Relaxed structures: P4/mmm PdHg(101) on P63/mmc Ti(0001)

5 cells of PdHg(101) on 10 of Ti(0001), with [1-2-1] along [5-4-10]; the film is strained by +2.7% and −1.5% in the plane and −0.6% along its normal. The learned potential PET-MAD placed the film on the substrate, for up to three pairs of terminations. DFT then relaxed up to 6 Å on each side of the interface, with the rest of the substrate held and the rest of the film rigid, and the same atoms of each slab alone.

The interface (25 Hg, 25 Pd and 50 Ti atoms), relaxed in r2SCAN+rVV10:
100
Lattice="-1.465 7.6124 0 -8.79 -5.0749 0 0 0 34.56" pbc="T T F"
Ti -7.334 -4.228 6.748
Ti -8.799 -1.69 6.748
Ti -5.869 -1.69 6.748
Ti -2.939 -1.69 6.748
Ti -7.334 0.847 6.748
Ti -4.404 0.847 6.748
Ti -1.474 0.847 6.748
Ti -5.869 3.385 6.748
Ti -2.939 3.385 6.748
Ti -1.474 5.922 6.748
Ti -8.79 -3.384 8.919
Ti -7.325 -0.847 8.919
Ti -4.395 -0.847 8.919
Ti -8.79 1.691 8.919
Ti -5.86 1.691 8.919
Ti -2.93 1.691 8.919
Ti -7.325 4.228 8.919
Ti -4.395 4.228 8.919
Ti -1.465 4.228 8.919
Ti -2.93 6.765 8.919
Ti -7.325 -4.229 11.278
Ti -8.79 -1.692 11.278
Ti -5.86 -1.692 11.278
Ti -2.93 -1.692 11.278
Ti -7.325 0.846 11.278
Ti -4.395 0.846 11.278
Ti -1.465 0.846 11.278
Ti -5.86 3.383 11.278
Ti -2.93 3.383 11.278
Ti -1.465 5.921 11.278
Ti -8.774 -3.384 13.603
Ti -5.845 -3.373 13.637
Ti -7.319 -0.839 13.628
Ti -4.399 -0.837 13.62
Ti -8.79 1.689 13.614
Ti -5.873 1.71 13.627
Ti -2.937 1.694 13.613
Ti -4.394 4.23 13.63
Ti -1.45 4.205 13.616
Ti -2.93 6.75 13.613
Ti -8.768 -1.723 15.841
Ti -2.959 -1.681 15.842
Ti -1.464 0.834 15.819
Ti -4.427 0.876 15.844
Ti -8.78 3.36 15.836
Ti -1.471 5.886 15.816
Ti -5.869 -1.683 15.864
Ti -7.346 0.839 15.855
Ti -5.86 3.4 15.879
Ti -2.924 3.371 15.853
Pd -1.464 7.571 17.832
Pd -5.822 -0.008 17.911
Pd -1.43 2.499 17.89
Pd -4.358 2.616 17.948
Pd -4.438 -2.506 17.955
Hg -8.858 -0.082 18.219
Hg -2.999 0.133 18.157
Hg -7.148 2.475 18.248
Hg -3.018 5.108 18.186
Hg -7.314 -2.652 18.264
Hg -5.541 -1.082 20.516
Hg -2.408 2.478 20.529
Hg -4.73 4.454 20.535
Hg -8.834 -4.582 20.562
Pd -5.133 1.677 20.573
Pd -8.394 -1.772 20.657
Hg -7.89 0.991 20.671
Pd -7.479 3.812 20.665
Pd -1.865 5.314 20.675
Pd -2.764 -0.324 20.759
Hg -7.428 -3.112 22.98
Pd -4.645 -2.35 22.98
Pd -6.989 -0.32 22.98
Hg -4.205 0.441 22.98
Pd -1.422 1.202 22.98
Pd -9.333 1.71 22.98
Hg -6.549 2.471 22.98
Pd -3.766 3.232 22.98
Hg -0.982 3.993 22.98
Hg -3.326 6.023 22.98
Pd -8.883 -2.418 25.31
Hg -6.075 -1.641 25.292
Pd -3.316 -0.895 25.31
Hg -0.508 -0.119 25.292
Hg -8.419 0.389 25.292
Pd -5.66 1.135 25.31
Hg -2.852 1.911 25.292
Pd -8.004 3.165 25.31
Hg -5.196 3.941 25.292
Pd -2.437 4.687 25.31
Pd -5.152 -2.941 27.542
Pd -7.496 -0.911 27.542
Pd -1.929 0.612 27.542
Pd -9.84 1.119 27.542
Pd -4.273 2.642 27.542
Hg -7.913 -3.686 27.811
Hg -4.69 -0.133 27.811
Hg -7.034 1.897 27.811
Hg -1.467 3.419 27.811
Hg -3.811 5.449 27.811

The strained slab of P4/mmm PdHg(101) alone (25 Hg and 25 Pd atoms), relaxed in r2SCAN+rVV10:
50
Lattice="-1.465 7.6124 0 -8.79 -5.0749 0 0 0 23.04" pbc="T T F"
Hg -6.882 -2.495 6.679
Hg -9.226 -0.465 6.678
Hg -3.659 1.058 6.678
Hg -6.003 3.088 6.678
Hg -2.78 6.64 6.678
Pd -4.079 -1.72 6.978
Pd -6.423 0.31 6.978
Pd -0.856 1.832 6.978
Pd -8.767 2.34 6.978
Pd -3.2 3.862 6.978
Hg -8.773 -4.605 9.204
Pd -8.31 -1.798 9.182
Hg -5.55 -1.053 9.204
Pd -2.742 -0.276 9.182
Hg -7.894 0.977 9.204
Pd -5.087 1.754 9.182
Hg -2.327 2.5 9.204
Pd -7.43 3.784 9.182
Hg -4.671 4.53 9.204
Pd -1.864 5.307 9.182
Hg -7.407 -3.119 11.52
Pd -4.624 -2.358 11.52
Pd -6.968 -0.328 11.52
Hg -4.184 0.433 11.52
Pd -1.401 1.194 11.52
Pd -9.312 1.702 11.52
Hg -6.528 2.463 11.52
Pd -3.745 3.224 11.52
Hg -0.961 3.985 11.52
Hg -3.305 6.015 11.52
Pd -8.862 -2.426 13.849
Hg -6.054 -1.649 13.831
Pd -3.295 -0.903 13.849
Hg -0.487 -0.127 13.831
Hg -8.398 0.381 13.831
Pd -5.639 1.127 13.849
Hg -2.831 1.903 13.831
Pd -7.983 3.157 13.849
Hg -5.175 3.933 13.831
Pd -2.416 4.679 13.849
Pd -5.131 -2.949 16.082
Pd -7.475 -0.919 16.082
Pd -1.908 0.604 16.082
Pd -9.819 1.111 16.082
Pd -4.252 2.634 16.082
Hg -7.891 -3.694 16.351
Hg -4.668 -0.141 16.351
Hg -7.012 1.889 16.351
Hg -1.445 3.411 16.351
Hg -3.789 5.441 16.351
